Relaxed structures from a DFT study of CHNH2 adsorbed on Mo(321)

They can include metastable forms and reference structures, such as a clean host or a free molecule. Learned potentials proposed many of the starting structures, and made any amorphous part.

A slab (CH3Mo66N), relaxed in rev-vdW-DF2 with the first 30 atoms held:
71
Lattice="9.9571 0 0 -1.9914 11.1768 0 0 0 25" pbc="T T F"
Mo 0 0 6
Mo 7.966 1.863 6
Mo 5.974 3.726 6
Mo 3.983 5.588 6
Mo 1.991 7.451 6
Mo 0 9.314 6
Mo 2.987 0.532 6.841
Mo 0.996 2.395 6.841
Mo 8.961 4.258 6.841
Mo 6.97 6.121 6.841
Mo 4.978 7.983 6.841
Mo 2.987 9.846 6.841
Mo 5.974 1.065 7.683
Mo 3.983 2.927 7.683
Mo 1.991 4.79 7.683
Mo 0 6.653 7.683
Mo 7.966 8.516 7.683
Mo 5.974 10.379 7.683
Mo 8.961 1.597 8.525
Mo 6.97 3.46 8.525
Mo 4.978 5.322 8.525
Mo 2.987 7.185 8.525
Mo 0.996 9.048 8.525
Mo -0.996 10.911 8.525
Mo 3.983 0.266 9.366
Mo 1.991 2.129 9.366
Mo 0 3.992 9.366
Mo 7.966 5.854 9.366
Mo 5.974 7.717 9.366
Mo 3.983 9.58 9.366
Mo 6.992 0.792 10.215
Mo 5 2.654 10.217
Mo 3.002 4.514 10.22
Mo 1.017 6.374 10.22
Mo -0.973 8.236 10.216
Mo 6.992 10.102 10.21
Mo 6.004 5.021 11.037
Mo 0.042 1.308 11.064
Mo 7.998 3.178 11.079
Mo 4.026 6.889 11.075
Mo 2.035 8.751 11.071
Mo 0.038 10.617 11.067
Mo 3.028 1.84 11.906
Mo 1.047 3.705 11.903
Mo -0.972 5.576 11.929
Mo 6.99 7.413 11.896
Mo 5.014 9.3 11.899
Mo 3.024 11.151 11.9
Mo 7.996 0.514 12.769
Mo 6.008 2.385 12.772
Mo 4.031 4.243 12.774
Mo 2.029 6.092 12.791
Mo 0.043 7.968 12.768
Mo 7.998 9.818 12.759
Mo 0.971 1.071 13.483
Mo 8.962 2.894 13.468
Mo 4.973 6.675 13.466
Mo 2.956 8.544 13.489
Mo 0.964 10.391 13.484
Mo 6.93 4.785 13.581
Mo 3.969 1.571 14.216
Mo 1.974 3.437 14.23
Mo -0.019 5.253 14.244
Mo 5.936 9.084 14.217
Mo 3.953 10.881 14.223
Mo 7.956 7.238 14.266
C 7.939 5.378 15.431
H 8.627 4.682 15.995
N 7.433 6.461 16.282
H 6.45 6.379 16.55
H 8.02 6.703 17.087

A slab (CH3Mo66N), relaxed in rev-vdW-DF2 with the first 30 atoms held:
71
Lattice="9.9571 0 0 -1.9914 11.1768 0 0 0 25" pbc="T T F"
Mo 0 0 6
Mo 7.966 1.863 6
Mo 5.974 3.726 6
Mo 3.983 5.588 6
Mo 1.991 7.451 6
Mo 0 9.314 6
Mo 2.987 0.532 6.841
Mo 0.996 2.395 6.841
Mo 8.961 4.258 6.841
Mo 6.97 6.121 6.841
Mo 4.978 7.983 6.841
Mo 2.987 9.846 6.841
Mo 5.974 1.065 7.683
Mo 3.983 2.927 7.683
Mo 1.991 4.79 7.683
Mo 0 6.653 7.683
Mo 7.966 8.516 7.683
Mo 5.974 10.379 7.683
Mo 8.961 1.597 8.525
Mo 6.97 3.46 8.525
Mo 4.978 5.322 8.525
Mo 2.987 7.185 8.525
Mo 0.996 9.048 8.525
Mo -0.996 10.911 8.525
Mo 3.983 0.266 9.366
Mo 1.991 2.129 9.366
Mo 0 3.992 9.366
Mo 7.966 5.854 9.366
Mo 5.974 7.717 9.366
Mo 3.983 9.58 9.366
Mo 6.99 0.792 10.214
Mo 4.999 2.665 10.213
Mo 3.01 4.519 10.218
Mo 1.019 6.382 10.215
Mo -0.972 8.247 10.221
Mo 6.981 10.101 10.219
Mo 0.037 1.295 11.07
Mo 8.003 3.165 11.064
Mo 6.016 5.034 11.066
Mo 4.03 6.896 11.069
Mo 2.036 8.758 11.075
Mo 0.032 10.616 11.068
Mo 4.986 0.01 11.852
Mo 3.022 1.851 11.899
Mo 1.032 3.7 11.9
Mo -0.956 5.569 11.9
Mo 7.011 7.433 11.902
Mo 4.989 9.305 11.921
Mo 7.963 0.502 12.761
Mo 5.992 2.379 12.765
Mo 4.01 4.242 12.772
Mo 2.02 6.104 12.764
Mo 0.027 7.966 12.772
Mo 7.967 9.811 12.8
Mo 0.951 1.085 13.485
Mo 8.932 2.943 13.467
Mo 6.949 4.815 13.482
Mo 4.968 6.679 13.483
Mo 2.97 8.522 13.469
Mo 1.005 10.413 13.467
Mo 3.957 1.584 14.227
Mo 1.962 3.422 14.218
Mo -0.009 5.284 14.217
Mo 7.974 7.138 14.236
Mo 5.994 9.003 14.328
Mo 3.97 10.918 14.303
H 7.917 0.751 15.993
C 5.101 9.983 15.953
N 7.067 0.217 16.199
H 4.547 9.419 16.718
H 6.587 0.556 17.035

A slab (CH3Mo66N), relaxed in rev-vdW-DF2 with the first 30 atoms held:
71
Lattice="9.9571 0 0 -1.9914 11.1768 0 0 0 25" pbc="T T F"
Mo 0 0 6
Mo 7.966 1.863 6
Mo 5.974 3.726 6
Mo 3.983 5.588 6
Mo 1.991 7.451 6
Mo 0 9.314 6
Mo 2.987 0.532 6.841
Mo 0.996 2.395 6.841
Mo 8.961 4.258 6.841
Mo 6.97 6.121 6.841
Mo 4.978 7.983 6.841
Mo 2.987 9.846 6.841
Mo 5.974 1.065 7.683
Mo 3.983 2.927 7.683
Mo 1.991 4.79 7.683
Mo 0 6.653 7.683
Mo 7.966 8.516 7.683
Mo 5.974 10.379 7.683
Mo 8.961 1.597 8.525
Mo 6.97 3.46 8.525
Mo 4.978 5.322 8.525
Mo 2.987 7.185 8.525
Mo 0.996 9.048 8.525
Mo -0.996 10.911 8.525
Mo 3.983 0.266 9.366
Mo 1.991 2.129 9.366
Mo 0 3.992 9.366
Mo 7.966 5.854 9.366
Mo 5.974 7.717 9.366
Mo 3.983 9.58 9.366
Mo 6.981 0.789 10.223
Mo 4.997 2.656 10.213
Mo 3.006 4.529 10.207
Mo 1.018 6.385 10.218
Mo -0.974 8.246 10.216
Mo 6.991 10.108 10.221
Mo 0.028 1.302 11.061
Mo 8.002 3.165 11.069
Mo 6.01 5.026 11.071
Mo 4.026 6.899 11.067
Mo 2.036 8.759 11.065
Mo 0.042 10.621 11.073
Mo 2.987 1.869 11.838
Mo 4.994 0.003 11.912
Mo 1.034 3.713 11.898
Mo -0.963 5.57 11.9
Mo 7.004 7.433 11.902
Mo 5.009 9.303 11.915
Mo 8.003 0.512 12.788
Mo 5.971 2.363 12.78
Mo 3.994 4.232 12.768
Mo 2.013 6.111 12.768
Mo 0.021 7.975 12.767
Mo 7.996 9.828 12.772
Mo 1.015 1.105 13.464
Mo 8.929 2.956 13.468
Mo 6.932 4.807 13.479
Mo 4.951 6.674 13.484
Mo 2.957 8.532 13.484
Mo 1.005 10.404 13.464
Mo 1.994 3.433 14.229
Mo -0.038 5.3 14.211
Mo 7.947 7.15 14.222
Mo 5.978 9.005 14.237
Mo 3.993 1.645 14.307
Mo 4.023 10.839 14.328
C 5.025 0.84 15.944
H 6.928 1.737 15.852
N 6.434 0.887 16.148
H 4.495 0.328 16.762
H 6.82 0.48 17.003

A slab (CH3Mo66N), relaxed in rev-vdW-DF2 with the first 30 atoms held:
71
Lattice="9.9571 0 0 -1.9914 11.1768 0 0 0 25" pbc="T T F"
Mo 0 0 6
Mo 7.966 1.863 6
Mo 5.974 3.726 6
Mo 3.983 5.588 6
Mo 1.991 7.451 6
Mo 0 9.314 6
Mo 2.987 0.532 6.841
Mo 0.996 2.395 6.841
Mo 8.961 4.258 6.841
Mo 6.97 6.121 6.841
Mo 4.978 7.983 6.841
Mo 2.987 9.846 6.841
Mo 5.974 1.065 7.683
Mo 3.983 2.927 7.683
Mo 1.991 4.79 7.683
Mo 0 6.653 7.683
Mo 7.966 8.516 7.683
Mo 5.974 10.379 7.683
Mo 8.961 1.597 8.525
Mo 6.97 3.46 8.525
Mo 4.978 5.322 8.525
Mo 2.987 7.185 8.525
Mo 0.996 9.048 8.525
Mo -0.996 10.911 8.525
Mo 3.983 0.266 9.366
Mo 1.991 2.129 9.366
Mo 0 3.992 9.366
Mo 7.966 5.854 9.366
Mo 5.974 7.717 9.366
Mo 3.983 9.58 9.366
Mo 6.99 0.788 10.214
Mo 5.001 2.647 10.22
Mo 3.011 4.514 10.207
Mo 1.018 6.383 10.214
Mo -0.973 8.244 10.218
Mo 6.992 10.104 10.22
Mo 0.038 1.304 11.075
Mo 8.006 3.164 11.07
Mo 6.014 5.028 11.066
Mo 4.028 6.897 11.059
Mo 2.023 8.766 11.074
Mo 0.034 10.612 11.054
Mo 3.01 1.832 11.901
Mo 1.04 3.713 11.899
Mo -0.959 5.564 11.899
Mo 7.012 7.427 11.903
Mo 5.021 9.299 11.912
Mo 3.015 11.164 11.919
Mo 8.015 0.51 12.777
Mo 6.011 2.359 12.784
Mo 4.014 4.253 12.759
Mo 2.018 6.103 12.765
Mo 0.035 7.974 12.774
Mo 8 9.829 12.766
Mo 0.989 1.109 13.456
Mo 8.93 2.961 13.489
Mo 6.932 4.798 13.484
Mo 4.958 6.658 13.483
Mo 2.996 8.473 13.459
Mo 0.996 10.364 13.573
Mo 1.99 3.465 14.237
Mo -0.03 5.291 14.211
Mo 7.943 7.155 14.216
Mo 5.951 9.02 14.233
Mo 3.929 1.716 14.281
Mo 3.951 10.815 14.254
C 2.087 11.119 15.451
N 0.908 10.372 15.818
H 2.983 10.726 16.065
H 1.042 9.455 16.256
H 0.154 10.904 16.257

A slab (CH3Mo66N), relaxed in rev-vdW-DF2 with the first 30 atoms held:
71
Lattice="9.9571 0 0 -1.9914 11.1768 0 0 0 25" pbc="T T F"
Mo 0 0 6
Mo 7.966 1.863 6
Mo 5.974 3.726 6
Mo 3.983 5.588 6
Mo 1.991 7.451 6
Mo 0 9.314 6
Mo 2.987 0.532 6.841
Mo 0.996 2.395 6.841
Mo 8.961 4.258 6.841
Mo 6.97 6.121 6.841
Mo 4.978 7.983 6.841
Mo 2.987 9.846 6.841
Mo 5.974 1.065 7.683
Mo 3.983 2.927 7.683
Mo 1.991 4.79 7.683
Mo 0 6.653 7.683
Mo 7.966 8.516 7.683
Mo 5.974 10.379 7.683
Mo 8.961 1.597 8.525
Mo 6.97 3.46 8.525
Mo 4.978 5.322 8.525
Mo 2.987 7.185 8.525
Mo 0.996 9.048 8.525
Mo -0.996 10.911 8.525
Mo 3.983 0.266 9.366
Mo 1.991 2.129 9.366
Mo 0 3.992 9.366
Mo 7.966 5.854 9.366
Mo 5.974 7.717 9.366
Mo 3.983 9.58 9.366
Mo 6.993 0.79 10.221
Mo 4.995 2.65 10.223
Mo 3.01 4.509 10.217
Mo 1.017 6.387 10.206
Mo -0.973 8.244 10.217
Mo 6.994 10.108 10.217
Mo 0.04 1.298 11.074
Mo 7.999 3.164 11.072
Mo 6.013 5.027 11.069
Mo 4.023 6.886 11.07
Mo 2.036 8.759 11.061
Mo 0.04 10.622 11.068
Mo 3.011 1.849 11.928
Mo 1.004 3.713 11.853
Mo -0.961 5.575 11.896
Mo 7.006 7.428 11.9
Mo 5.022 9.29 11.905
Mo 3.035 11.163 11.907
Mo 8.004 0.514 12.776
Mo 6.019 2.371 12.782
Mo 4.001 4.209 12.794
Mo 2.022 6.099 12.754
Mo 0.028 7.965 12.767
Mo 8.001 9.84 12.778
Mo 0.981 1.08 13.523
Mo 8.943 2.964 13.466
Mo 6.931 4.82 13.488
Mo 4.942 6.658 13.481
Mo 2.964 8.525 13.478
Mo 0.998 10.354 13.467
Mo -0.023 5.335 14.219
Mo 7.935 7.155 14.219
Mo 5.968 9.01 14.215
Mo 3.967 10.889 14.232
Mo 3.951 1.493 14.288
Mo 1.938 3.508 14.259
C 2.229 1.74 15.565
H 1.589 0.874 15.858
N 1.921 2.924 16.377
H 1.045 2.897 16.906
H 2.691 3.269 16.952
